Relaxed structures from a DFT study of these cases:
- tricarbonyl(cycloheptatriene)molybdenum adsorbed on a full inhibitor layer of butanethiol (bound by BuSH → C4H9S* + ½ H2; 5.9 per nm²) on bare Mo(110)
- the reaction [C4H9S]* + Mo(cht)(CO)3 → [C4H9S]Mo(cht)(CO)2* + CO (Mo(cht)(CO)3 = tricarbonyl(cycloheptatriene)molybdenum) at a full inhibitor layer of butanethiol (bound by BuSH → C4H9S* + ½ H2; 5.9 per nm²) on bare Mo(110)
- the reaction Mo(cht)(CO)3 → Mo(cht)(CO)2* + CO* (Mo(cht)(CO)3 = tricarbonyl(cycloheptatriene)molybdenum) at a full inhibitor layer of butanethiol (bound by BuSH → C4H9S* + ½ H2; 5.9 per nm²) on bare Mo(110)
- tricarbonyl(cycloheptatriene)molybdenum adsorbed on a full inhibitor layer of butanethiol (bound by BuSH → C4H9S* + ½ H2; 5.9 per nm²), less one molecule per cell, on bare Mo(110)
- the reaction Mo(cht)(CO)3 → Mo(cht)(CO)2* + CO* (Mo(cht)(CO)3 = tricarbonyl(cycloheptatriene)molybdenum) at a full inhibitor layer of butanethiol (bound by BuSH → C4H9S* + ½ H2; 5.9 per nm²), less one molecule per cell, on bare Mo(110)
- the reaction [C4H9S]* + Mo(cht)(CO)3 → [C4H9S]Mo(cht)(CO)2* + CO (Mo(cht)(CO)3 = tricarbonyl(cycloheptatriene)molybdenum) at a full inhibitor layer of butanethiol (bound by BuSH → C4H9S* + ½ H2; 5.9 per nm²), less one molecule per cell, on bare Mo(110)

They can include metastable forms and reference structures, such as a clean host or a free molecule. Learned potentials proposed many of the starting structures, and made any amorphous part.

A slab (C42H80Mo89O3S8), relaxed in r2SCAN+rVV10 with the first 44 atoms held:
222
Lattice="12.9631 0 0 -6.1003 11.8623 0 0 0 32.5" pbc="T T F"
Mo 6.482 0 6
Mo 9.15 0.539 6
Mo 11.819 1.078 6
Mo 1.525 1.618 6
Mo 4.194 2.157 6
Mo 6.863 2.696 6
Mo 9.532 3.235 6
Mo -0.762 3.774 6
Mo 1.906 4.314 6
Mo 4.575 4.853 6
Mo 7.244 5.392 6
Mo -3.05 5.931 6
Mo -0.381 6.47 6
Mo 2.288 7.01 6
Mo 4.957 7.549 6
Mo 7.625 8.088 6
Mo -2.669 8.627 6
Mo 0 9.166 6
Mo 2.669 9.706 6
Mo 5.338 10.245 6
Mo -4.957 10.784 6
Mo -2.288 11.323 6
Mo 0 0 8.223
Mo 2.669 0.539 8.223
Mo 5.338 1.078 8.223
Mo 8.007 1.618 8.223
Mo 10.676 2.157 8.223
Mo 0.381 2.696 8.223
Mo 3.05 3.235 8.223
Mo 5.719 3.774 8.223
Mo 8.388 4.314 8.223
Mo -1.906 4.853 8.223
Mo 0.763 5.392 8.223
Mo 3.431 5.931 8.223
Mo 6.1 6.47 8.223
Mo 8.769 7.01 8.223
Mo -1.525 7.549 8.223
Mo 1.144 8.088 8.223
Mo 3.813 8.627 8.223
Mo 6.482 9.166 8.223
Mo -3.813 9.706 8.223
Mo -1.144 10.245 8.223
Mo 1.525 10.784 8.223
Mo 4.194 11.323 8.223
Mo 11.791 1.097 10.425
Mo 1.539 1.593 10.441
Mo 6.837 2.724 10.442
Mo 1.882 4.338 10.434
Mo 7.253 5.378 10.439
Mo -3.06 5.952 10.438
Mo 2.658 9.726 10.44
Mo 5.362 10.223 10.427
Mo -2.305 11.337 10.427
Mo 0.393 11.846 10.44
Mo 9.148 0.542 10.452
Mo 4.184 2.16 10.459
Mo 9.542 3.229 10.462
Mo -0.773 3.771 10.456
Mo 4.55 4.856 10.465
Mo -0.378 6.47 10.477
Mo 2.295 7.001 10.461
Mo 4.964 7.544 10.46
Mo 7.606 8.091 10.451
Mo -2.656 8.615 10.46
Mo 0.014 9.165 10.467
Mo -4.947 10.779 10.459
Mo 7.996 1.609 12.545
Mo 5.328 1.045 12.571
Mo 0.384 2.646 12.559
Mo 3.075 3.246 12.598
Mo 8.399 4.331 12.644
Mo -1.937 4.806 12.578
Mo 6.135 6.485 12.586
Mo 8.783 6.978 12.648
Mo 1.134 8.058 12.622
Mo 3.845 8.651 12.567
Mo -3.791 9.697 12.571
Mo -1.126 10.239 12.583
Mo 4.238 11.278 12.58
Mo 6.853 11.856 12.572
Mo 10.662 2.124 12.708
Mo 5.765 3.748 12.714
Mo 0.801 5.398 12.663
Mo 3.394 5.887 12.678
Mo -1.536 7.553 12.711
Mo 6.511 9.169 12.693
Mo 1.543 10.799 12.749
Mo 2.656 0.519 12.786
S 9.15 0.524 14.343
S -0.478 4.005 14.336
S 4.647 7.26 14.342
S 4.005 1.978 14.395
S 0.214 9.511 14.432
S -4.862 11.003 14.415
S 7.249 3.679 14.7
S -2.843 6.741 14.668
H 7.33 5.959 15.562
H -2.675 8.957 15.657
H 0.865 0.857 16.005
C 7.163 4.978 16.016
H 0.34 11.316 15.961
H 3.998 3.625 16.085
H 1.777 4.652 16.109
C -2.95 7.976 16.052
C 0.164 10.252 16.138
C 9.146 0.668 16.187
C 3.906 2.538 16.173
C -0.324 4.215 16.159
H 0.754 6.073 16.172
C 4.426 7.313 16.169
C -5.128 11.64 16.152
H 11.238 1.121 16.335
H 3.365 7.52 16.322
H 8.175 1.105 16.436
H 10.186 2.532 16.371
H 6.143 4.936 16.41
H -4.002 8.007 16.355
H 6.346 8.237 16.424
H 2.89 2.303 16.502
H -1.27 4.662 16.479
H 4.647 6.312 16.545
H 4.993 9.357 16.47
H -0.87 10.129 16.473
H 6.87 11.23 16.462
H 5.95 2.098 16.615
H -0.256 3.203 16.561
C 0.867 5.056 16.567
H 3.093 11.505 16.559
C 10.288 1.501 16.729
H 9.18 4.767 16.705
H 2.158 9.692 16.708
H -3.053 11.541 16.683
H -1.01 7.516 16.835
C 5.321 8.362 16.799
C 4.969 1.971 17.09
C 8.166 4.661 17.11
C 1.145 9.668 17.13
C -4.026 11.298 17.129
H 4.819 0.895 17.228
C -2.05 7.515 17.187
H 0.915 8.611 17.307
H -4.023 10.22 17.312
H 8.055 3.608 17.402
H -2.287 6.473 17.428
C 0.992 5.065 18.088
H 8.142 6.589 18.069
H 3.123 5.444 18.239
H 2.135 6.904 18.244
H -1.956 9.402 18.218
H 1.247 11.51 18.235
H 1.974 1.266 18.263
C 10.291 1.457 18.257
H 5.117 3.756 18.279
C 7.985 5.538 18.343
C 5.315 8.265 18.32
C 1.901 0.189 18.448
C 4.955 2.684 18.443
H 1.073 4.034 18.446
C 1.093 10.446 18.445
H 0.065 5.462 18.52
C -2.172 8.356 18.452
H 10.362 0.41 18.578
H 9.324 1.818 18.627
H -0.569 1.91 18.559
H -1.625 3.319 18.633
C 2.179 5.869 18.592
H 5.692 7.283 18.617
H 7.187 9.313 18.626
H 6.949 5.461 18.685
H 4.284 8.311 18.686
H 5.765 10.35 18.724
H 0.887 0.022 18.83
H -3.213 8.335 18.798
C 11.415 2.261 18.893
H 3.962 2.594 18.9
H 0.085 10.366 18.865
H 7.009 2.221 18.955
C 6.15 9.356 18.973
H 3.134 10.135 19.099
H -2.166 11.722 19.133
H 9.961 5.198 19.178
H -0.21 7.875 19.249
C 6.013 2.156 19.403
C 8.913 5.15 19.485
C 2.117 9.981 19.469
C -3.189 11.643 19.512
C -1.254 7.885 19.574
H 5.832 1.109 19.658
H 2.218 5.879 19.683
H 2.003 8.915 19.686
H 8.715 4.127 19.814
H -3.346 10.608 19.824
H -1.511 6.872 19.891
H 11.395 2.184 19.981
H 6.159 9.264 20.061
H 6.025 2.725 20.333
H 8.785 5.808 20.348
H 2.833 0.417 20.394
H -1.325 8.537 20.449
H 2.017 10.53 20.407
O 1.551 2.736 20.52
O 5.185 5.452 20.486
C 4.413 5.04 21.243
C 2.122 3.408 21.273
H 2.124 7.32 21.616
H 0.405 5.788 22.139
Mo 3.104 4.464 22.599
C 2.221 6.782 22.552
C 4.126 2.804 22.85
C 1.219 5.88 22.852
O 4.696 1.802 22.956
H 3.897 7.997 23.022
C 3.239 7.298 23.538
C 1.196 4.926 23.919
H 0.303 4.317 23.99
C 4.074 6.175 24.099
H 5.146 6.324 24.136
H 2.749 7.862 24.344
C 2.242 4.584 24.796
C 3.574 5.107 24.821
H 4.285 4.513 25.387
H 2.049 3.746 25.456

A slab (C42H80Mo89O3S8), relaxed in r2SCAN+rVV10 with the first 44 atoms held:
222
Lattice="12.9631 0 0 -6.1003 11.8623 0 0 0 32.5" pbc="T T F"
Mo 6.482 0 6
Mo 9.15 0.539 6
Mo 11.819 1.078 6
Mo 1.525 1.618 6
Mo 4.194 2.157 6
Mo 6.863 2.696 6
Mo 9.532 3.235 6
Mo -0.762 3.774 6
Mo 1.906 4.314 6
Mo 4.575 4.853 6
Mo 7.244 5.392 6
Mo -3.05 5.931 6
Mo -0.381 6.47 6
Mo 2.288 7.01 6
Mo 4.957 7.549 6
Mo 7.625 8.088 6
Mo -2.669 8.627 6
Mo 0 9.166 6
Mo 2.669 9.706 6
Mo 5.338 10.245 6
Mo -4.957 10.784 6
Mo -2.288 11.323 6
Mo 0 0 8.223
Mo 2.669 0.539 8.223
Mo 5.338 1.078 8.223
Mo 8.007 1.618 8.223
Mo 10.676 2.157 8.223
Mo 0.381 2.696 8.223
Mo 3.05 3.235 8.223
Mo 5.719 3.774 8.223
Mo 8.388 4.314 8.223
Mo -1.906 4.853 8.223
Mo 0.763 5.392 8.223
Mo 3.431 5.931 8.223
Mo 6.1 6.47 8.223
Mo 8.769 7.01 8.223
Mo -1.525 7.549 8.223
Mo 1.144 8.088 8.223
Mo 3.813 8.627 8.223
Mo 6.482 9.166 8.223
Mo -3.813 9.706 8.223
Mo -1.144 10.245 8.223
Mo 1.525 10.784 8.223
Mo 4.194 11.323 8.223
Mo 11.805 1.098 10.44
Mo 1.528 1.612 10.448
Mo 6.839 2.722 10.435
Mo 1.886 4.331 10.438
Mo 7.252 5.389 10.443
Mo -3.058 5.949 10.445
Mo 2.299 6.994 10.443
Mo 7.616 8.088 10.449
Mo 5.36 10.228 10.425
Mo -2.3 11.335 10.426
Mo 0.402 11.846 10.442
Mo 9.144 0.537 10.454
Mo 4.19 2.167 10.458
Mo 9.539 3.232 10.466
Mo -0.778 3.769 10.472
Mo 4.556 4.86 10.456
Mo -0.38 6.469 10.478
Mo 4.964 7.544 10.462
Mo -2.655 8.621 10.463
Mo 0.011 9.165 10.471
Mo 2.668 9.706 10.464
Mo -4.949 10.782 10.453
Mo 0.022 0.028 12.609
Mo 5.336 1.073 12.58
Mo 7.97 1.61 12.561
Mo 0.361 2.651 12.601
Mo 3.096 3.265 12.616
Mo -1.936 4.796 12.598
Mo 3.402 5.894 12.636
Mo 6.13 6.499 12.624
Mo 8.778 6.971 12.641
Mo 1.116 8.053 12.617
Mo 3.854 8.634 12.609
Mo 6.509 9.175 12.631
Mo -3.787 9.739 12.599
Mo -1.168 10.254 12.59
Mo 4.232 11.264 12.568
Mo 2.673 0.54 12.659
Mo 10.65 2.098 12.685
Mo 5.779 3.775 12.67
Mo 8.413 4.323 12.657
Mo 0.806 5.415 12.653
Mo -1.541 7.559 12.72
Mo 1.547 10.795 12.76
S 9.103 0.446 14.33
S 3.871 1.823 14.381
S -0.436 4.137 14.379
S 4.592 7.119 14.44
S 0.239 9.464 14.381
S -5.319 10.501 14.427
S 7.216 3.578 14.67
S -2.852 6.794 14.69
H 7.358 5.832 15.569
H -2.719 9.042 15.631
H 5.752 10.356 15.879
C 7.221 4.844 16.019
H 4.34 5.312 15.991
C -3.062 8.077 16.018
C 6.798 10.07 16.027
C -0.259 4.708 16.132
H -0.122 5.79 16.063
C 4.092 6.373 16.077
H 3.006 6.466 16.13
H 6.847 8.982 16.119
C 9.086 0.529 16.174
H 2.466 1.295 16.245
C 3.511 1.608 16.181
H -4.14 8.145 16.19
H 2.496 8.866 16.195
C 0.512 9.673 16.204
H 10.227 2.338 16.312
H 1.802 4.147 16.262
H 0.803 10.715 16.342
H -1.705 11.524 16.306
H 11.195 0.872 16.386
H 8.125 0.986 16.433
H 1.221 7.68 16.351
H 6.232 4.787 16.478
H 3.006 11.354 16.511
H 3.611 2.603 16.62
H -1.225 4.514 16.608
H 9.276 4.645 16.606
H 5.487 0.985 16.695
C 10.252 1.321 16.724
C 1.537 8.673 16.692
H -0.462 9.52 16.67
C 4.459 0.624 16.827
C 0.881 4.017 16.843
H 0.686 2.938 16.875
H 5.869 7.086 17.048
C 8.281 4.52 17.052
H -5.59 11.857 17.073
C 4.791 7.05 17.241
H -1.262 7.709 17.154
H -4.454 10.527 17.228
C -5.522 10.77 17.206
H 8.184 3.467 17.342
C -2.348 7.666 17.296
H 4.459 8.093 17.308
H -2.573 6.619 17.518
H 8.283 6.439 18.034
H 1.381 5.606 18.2
C 1.702 8.659 18.212
H -2.593 9.593 18.218
C 4.152 0.458 18.313
C 10.211 1.371 18.25
C 1.069 4.556 18.26
C 8.134 5.386 18.297
H 3.428 9.951 18.385
H -2.909 11.812 18.436
H -0.631 1.693 18.532
H -1.583 3.173 18.458
H 4.973 5.329 18.514
H 2.261 7.764 18.494
C -2.77 8.542 18.472
C 6.794 10.36 18.525
H 5.74 10.664 18.515
H 1.892 10.805 18.541
H 10.206 0.352 18.648
H 9.264 1.827 18.567
H 3.056 3.746 18.59
C 4.549 6.337 18.568
H -3.855 8.45 18.601
H 6.787 9.267 18.591
H -0.664 10.591 18.605
H 7.107 5.305 18.659
H 3.476 6.192 18.724
H 0.716 8.552 18.673
H 4.023 1.444 18.766
C 11.383 2.147 18.827
H 0.104 4.563 18.779
C 2.412 9.877 18.783
H 6.184 0.274 19.002
O 6.063 3.058 19.012
C -0.85 11.57 19.049
C 2.074 3.749 19.069
H 10.128 5.045 19.1
H 1.752 2.708 19.166
C 9.082 4.977 19.412
H 6.218 7.218 19.64
H 0.677 0.172 19.7
H 8.895 3.94 19.704
H -1 8.384 19.723
C -5.47 10.944 19.745
C 5.138 7.091 19.752
H 4.698 8.09 19.835
C -2.075 8.208 19.785
H -4.441 10.583 19.819
H 11.358 2.184 19.919
H 2.491 9.813 19.872
C 5.863 2.889 20.142
H 2.201 4.153 20.076
H -2.221 7.161 20.053
H -1.1 11.419 20.101
H 8.957 5.606 20.297
H -2.461 8.823 20.602
H 4.954 6.566 20.69
H 6.979 10.671 20.669
H 7.569 0.291 20.937
H 9.13 2.042 21.222
O 2.895 1.104 21.385
C 3.916 1.599 21.614
C 7.462 0.882 21.84
H 8.344 4.114 22.049
C 8.536 1.901 22.127
Mo 5.599 2.504 22.054
C 4.446 4.084 22.239
O 3.718 4.978 22.344
C 7.938 3.228 22.52
H -0.115 11.395 22.517
C 6.524 0.444 22.755
H 9.223 1.536 22.902
C 7.122 3.429 23.616
C 6.057 1.134 23.92
H 6.967 4.455 23.935
C 6.327 2.46 24.306
H 5.325 0.607 24.519
H 5.774 2.824 25.164

A slab (C32H72Mo88S8), relaxed in r2SCAN+rVV10 with the first 44 atoms held:
200
Lattice="12.9631 0 0 -6.1003 11.8623 0 0 0 27.5" pbc="T T F"
Mo 6.482 0 6
Mo 9.15 0.539 6
Mo 11.819 1.078 6
Mo 1.525 1.618 6
Mo 4.194 2.157 6
Mo 6.863 2.696 6
Mo 9.532 3.235 6
Mo -0.762 3.774 6
Mo 1.906 4.314 6
Mo 4.575 4.853 6
Mo 7.244 5.392 6
Mo -3.05 5.931 6
Mo -0.381 6.47 6
Mo 2.288 7.01 6
Mo 4.957 7.549 6
Mo 7.625 8.088 6
Mo -2.669 8.627 6
Mo 0 9.166 6
Mo 2.669 9.706 6
Mo 5.338 10.245 6
Mo -4.957 10.784 6
Mo -2.288 11.323 6
Mo 0 0 8.223
Mo 2.669 0.539 8.223
Mo 5.338 1.078 8.223
Mo 8.007 1.618 8.223
Mo 10.676 2.157 8.223
Mo 0.381 2.696 8.223
Mo 3.05 3.235 8.223
Mo 5.719 3.774 8.223
Mo 8.388 4.314 8.223
Mo -1.906 4.853 8.223
Mo 0.763 5.392 8.223
Mo 3.431 5.931 8.223
Mo 6.1 6.47 8.223
Mo 8.769 7.01 8.223
Mo -1.525 7.549 8.223
Mo 1.144 8.088 8.223
Mo 3.813 8.627 8.223
Mo 6.482 9.166 8.223
Mo -3.813 9.706 8.223
Mo -1.144 10.245 8.223
Mo 1.525 10.784 8.223
Mo 4.194 11.323 8.223
Mo 11.804 1.099 10.438
Mo 1.531 1.612 10.45
Mo 6.838 2.723 10.436
Mo 1.885 4.333 10.436
Mo 7.25 5.388 10.445
Mo -3.06 5.949 10.443
Mo 2.299 6.995 10.445
Mo 5.362 10.226 10.423
Mo -2.3 11.335 10.428
Mo 0.402 11.844 10.44
Mo 9.145 0.538 10.451
Mo 4.188 2.166 10.459
Mo 9.538 3.232 10.464
Mo -0.777 3.768 10.468
Mo 4.556 4.859 10.46
Mo -0.379 6.469 10.476
Mo 4.965 7.544 10.463
Mo 7.616 8.088 10.45
Mo -2.655 8.622 10.463
Mo 0.011 9.165 10.472
Mo 2.667 9.706 10.463
Mo -4.948 10.783 10.456
Mo 0.02 0.029 12.604
Mo 5.336 1.073 12.577
Mo 7.972 1.61 12.551
Mo 0.363 2.652 12.598
Mo 3.094 3.266 12.615
Mo -1.94 4.796 12.589
Mo 3.402 5.896 12.639
Mo 6.132 6.498 12.621
Mo 8.779 6.971 12.645
Mo 1.113 8.056 12.622
Mo 3.852 8.638 12.606
Mo 6.508 9.175 12.638
Mo -3.786 9.739 12.597
Mo -1.161 10.254 12.593
Mo 4.232 11.263 12.561
Mo 2.674 0.54 12.678
Mo 10.649 2.102 12.688
Mo 5.779 3.772 12.684
Mo 8.411 4.325 12.657
Mo 0.803 5.414 12.65
Mo -1.545 7.558 12.714
Mo 1.549 10.799 12.759
S 9.127 0.469 14.317
S 3.897 1.847 14.379
S -0.459 4.133 14.374
S 4.604 7.138 14.435
S 0.247 9.476 14.392
S -5.317 10.508 14.423
S 7.23 3.601 14.689
S -2.851 6.825 14.701
H 7.404 5.853 15.601
H -2.676 9.089 15.597
H 5.793 10.412 15.931
C 7.237 4.866 16.043
H 4.331 5.333 15.983
H -0.156 5.836 16.008
C -3.042 8.139 16
C -0.284 4.755 16.109
C 4.09 6.396 16.067
H 3.004 6.498 16.118
C 6.843 10.129 16.059
C 9.152 0.542 16.158
C 3.652 1.787 16.211
H -4.118 8.235 16.17
H 2.492 8.862 16.213
H 6.893 9.044 16.185
C 0.532 9.723 16.215
H 11.257 0.933 16.32
H 10.254 2.375 16.291
H 1.786 4.233 16.258
H 0.853 10.759 16.326
H 8.189 0.975 16.446
H 2.614 1.486 16.37
H 1.188 7.715 16.415
H 3.772 2.82 16.547
H 6.239 4.833 16.484
H 3.102 11.365 16.486
H -1.57 11.715 16.484
H 5.657 1.191 16.643
H -1.246 4.567 16.594
C 10.313 1.354 16.688
H 9.279 4.665 16.666
C 1.533 8.709 16.724
H -0.444 9.606 16.691
C 0.863 4.093 16.834
C 4.639 0.865 16.89
H 0.688 3.012 16.876
H 0.556 0.085 17.045
H 5.869 7.096 17.047
C 8.279 4.512 17.089
H -1.254 7.704 17.13
C 4.79 7.067 17.234
H -4.372 10.647 17.185
C -5.446 10.865 17.199
H 8.195 3.445 17.329
C -2.339 7.737 17.286
H 4.465 8.111 17.302
H -2.63 6.716 17.554
C 10.301 1.379 18.215
C 1.028 4.651 18.245
H 1.344 5.698 18.178
H 8.201 6.389 18.151
C 1.714 8.739 18.242
H -2.38 9.702 18.167
C 4.441 0.858 18.404
H -1.55 3.213 18.442
C 8.108 5.318 18.373
C -2.683 8.682 18.434
H 3.508 9.944 18.352
H -0.551 1.763 18.473
H 4.948 5.342 18.505
H -3.774 8.715 18.537
H 2.02 10.879 18.491
H 3.455 0.437 18.636
H 10.331 0.353 18.594
H 9.347 1.798 18.558
H 3 3.823 18.587
C 4.533 6.355 18.558
H 2.223 7.823 18.554
H 6.952 9.379 18.644
C 6.931 10.472 18.552
H 5.872 10.752 18.581
H 7.088 5.175 18.744
H 3.457 6.22 18.701
H 0.727 8.708 18.714
H 4.419 1.891 18.768
C 11.454 2.18 18.791
H 0.057 4.665 18.752
C 2.494 9.936 18.763
H -0.507 10.918 18.797
H 6.503 0.555 18.98
C 5.527 0.09 19.143
C 2.023 3.849 19.072
H 10.126 5.076 19.142
H 1.687 2.815 19.185
C 9.093 4.92 19.463
H 6.199 7.222 19.643
H 0.804 0.327 19.659
H 8.986 3.862 19.713
C 5.118 7.1 19.749
H -0.976 8.248 19.708
C -5.296 11.098 19.728
H 4.682 8.099 19.834
C -2.065 8.287 19.768
H -4.254 10.771 19.752
H 11.438 2.194 19.883
H 2.578 9.912 19.852
H 2.157 4.271 20.071
H -2.41 7.3 20.079
H 5.344 0.069 20.22
H 8.936 5.496 20.377
H -2.328 8.998 20.554
H 4.932 6.571 20.686
H 7.208 10.825 20.68

A slab (C42H80Mo89O3S8), relaxed in r2SCAN+rVV10 with the first 44 atoms held:
222
Lattice="12.9631 0 0 -6.1003 11.8623 0 0 0 32.5" pbc="T T F"
Mo 6.482 0 6
Mo 9.15 0.539 6
Mo 11.819 1.078 6
Mo 1.525 1.618 6
Mo 4.194 2.157 6
Mo 6.863 2.696 6
Mo 9.532 3.235 6
Mo -0.762 3.774 6
Mo 1.906 4.314 6
Mo 4.575 4.853 6
Mo 7.244 5.392 6
Mo -3.05 5.931 6
Mo -0.381 6.47 6
Mo 2.288 7.01 6
Mo 4.957 7.549 6
Mo 7.625 8.088 6
Mo -2.669 8.627 6
Mo 0 9.166 6
Mo 2.669 9.706 6
Mo 5.338 10.245 6
Mo -4.957 10.784 6
Mo -2.288 11.323 6
Mo 0 0 8.223
Mo 2.669 0.539 8.223
Mo 5.338 1.078 8.223
Mo 8.007 1.618 8.223
Mo 10.676 2.157 8.223
Mo 0.381 2.696 8.223
Mo 3.05 3.235 8.223
Mo 5.719 3.774 8.223
Mo 8.388 4.314 8.223
Mo -1.906 4.853 8.223
Mo 0.763 5.392 8.223
Mo 3.431 5.931 8.223
Mo 6.1 6.47 8.223
Mo 8.769 7.01 8.223
Mo -1.525 7.549 8.223
Mo 1.144 8.088 8.223
Mo 3.813 8.627 8.223
Mo 6.482 9.166 8.223
Mo -3.813 9.706 8.223
Mo -1.144 10.245 8.223
Mo 1.525 10.784 8.223
Mo 4.194 11.323 8.223
Mo 11.793 1.1 10.415
Mo 4.184 2.137 10.449
Mo 6.839 2.71 10.427
Mo 7.232 5.384 10.388
Mo 2.317 6.999 10.417
Mo 4.966 7.561 10.424
Mo -0.011 9.156 10.443
Mo 2.644 9.747 10.402
Mo 5.357 10.242 10.45
Mo -2.32 11.337 10.436
Mo 6.499 0.001 10.456
Mo 9.136 0.542 10.478
Mo 1.529 1.634 10.476
Mo 9.517 3.233 10.48
Mo -0.745 3.758 10.465
Mo 1.933 4.324 10.471
Mo 4.537 4.846 10.469
Mo -3.031 5.939 10.506
Mo -0.36 6.45 10.472
Mo 7.648 8.107 10.492
Mo -2.662 8.629 10.452
Mo -4.978 10.784 10.457
Mo 6.174 6.438 12.537
Mo 1.229 8.107 12.523
Mo 3.808 8.645 12.5
Mo 12.956 0.006 12.58
Mo 2.623 0.527 12.644
Mo 5.311 1.072 12.62
Mo 10.727 2.169 12.642
Mo 0.357 2.68 12.575
Mo 5.72 3.763 12.56
Mo 0.812 5.413 12.615
Mo 8.714 6.929 12.605
Mo -1.129 10.302 12.558
Mo 4.185 11.349 12.595
Mo 7.909 1.56 12.715
Mo 8.384 4.284 12.699
Mo 3.503 5.997 12.74
Mo -3.717 9.669 12.718
Mo 1.487 10.736 12.74
Mo 3.028 3.283 12.829
Mo -1.82 4.834 12.768
Mo 6.408 9.169 12.759
Mo -1.424 7.578 12.879
C 9.873 3.734 13.996
C -0.768 6.023 14.107
S 4.984 7.66 14.301
S 0.122 9.246 14.342
S 8.816 0.108 14.435
S -5.367 10.539 14.427
S 3.84 1.546 14.481
S 7.02 3.28 14.537
S -3.222 8.02 14.461
S 2.74 4.816 14.744
O 9.977 2.973 15.047
O -0.367 5.973 15.322
H 1.053 2.915 15.503
H 11.946 1.512 15.649
Mo -1.381 4.153 15.711
H 4.871 5.345 15.676
H 8.488 4.77 15.761
H -3.106 11.627 15.83
H 0.564 0.442 15.926
H 6.788 5.209 15.914
H 4.09 9.089 15.939
H 4.448 3.675 15.998
C 7.496 4.381 15.979
C 4.432 8.054 16.019
H 6.001 11.265 16
C 3.339 0.768 16.09
C 4.079 4.701 16.054
C 7.093 11.282 16.054
C 8.398 0.501 16.189
H 8.641 1.558 16.249
H 3.564 7.412 16.183
C -3.835 7.81 16.195
H 8.18 8.347 16.177
C 0.153 9.509 16.169
H 7.311 0.418 16.257
C 0.375 3.029 16.348
H 8.917 6.746 16.301
H 0.741 10.416 16.295
C -0.797 2.211 16.444
H -0.882 9.729 16.428
H 2.494 1.36 16.454
H 1.72 8.134 16.682
H 5.227 0.025 16.788
H 1.145 4.906 16.825
H 6.379 8.422 16.783
H 0.112 7.473 16.857
C 0.704 8.378 17.008
C 4.462 0.736 17.108
H 4.95 1.713 17.148
H 10.198 2.119 17.124
C 5.481 7.886 17.086
H -2.661 9.353 17.119
H 2.805 10.489 17.143
H 4.106 11.669 17.115
C 0.486 4.14 17.21
C -2.203 4.956 17.229
H 5.782 6.84 17.169
C 3.023 11.558 17.247
H 6.701 2.892 17.337
C 7.455 3.689 17.331
H -1.984 7.735 17.274
C -2.918 8.303 17.296
H -4.279 10.64 17.346
C 11.153 2.557 17.377
C -5.362 10.756 17.372
H 8.419 3.206 17.51
C 3.666 5.074 17.482
H 2.708 5.601 17.495
H 7.181 9.778 17.596
H 4.381 5.797 17.878
H 2.778 3.245 18.197
O -2.654 5.392 18.216
H 0.809 0.838 18.307
H 4.528 3.29 18.286
H 12.227 0.043 18.407
C 3.627 3.89 18.444
H 6.148 5.03 18.366
H 7.823 5.537 18.36
C 4.96 8.42 18.423
H 5.015 9.513 18.405
H -2.631 11.236 18.444
C 3.933 0.364 18.492
C 7.172 4.666 18.467
H 3.893 8.182 18.507
C 0.696 8.795 18.476
C -5.759 11.726 18.485
C 8.71 0.185 18.636
H 1.386 9.632 18.619
H 7.626 0.079 18.732
H 8.903 1.26 18.707
C 0.316 4.177 18.655
H 8.949 7.166 18.75
C -3.583 8.164 18.667
H -4.413 8.867 18.732
H -0.298 9.179 18.724
H 3.13 1.059 18.761
C 11.279 2.712 18.87
H 1.014 4.834 19.159
H 2.022 7.235 19.2
H 11.342 1.696 19.286
H 10.333 3.106 19.265
C -0.579 3.539 19.41
H 0.306 6.861 19.352
C 1.042 7.663 19.43
H -0.368 11.443 19.414
C 4.992 0.365 19.583
H 5.519 1.322 19.619
C 5.687 7.875 19.644
H 6.764 8.035 19.578
H 5.526 6.8 19.744
H 4.385 11.442 19.74
C 7.365 4.054 19.845
H -1.839 7.656 19.844
C -2.646 8.391 19.843
H -2.199 9.389 19.817
H 3.08 10.264 19.795
C 3.298 11.334 19.792
C 3.584 4.301 19.911
C -5.428 11.235 19.887
H 6.737 3.168 19.976
H 8.404 3.751 19.993
H -4.359 11.037 20.002
H 2.787 5.017 20.116
H 7.002 10.31 20.12
H 4.526 4.77 20.207
H -0.561 3.683 20.486
H 1.062 8.004 20.467
H 0.391 0.118 20.635
H 4.547 0.192 20.565
H 3.427 3.436 20.56
H 7.112 4.761 20.637
H 5.329 8.351 20.56
H -3.184 8.299 20.789
H 2.971 11.743 20.75
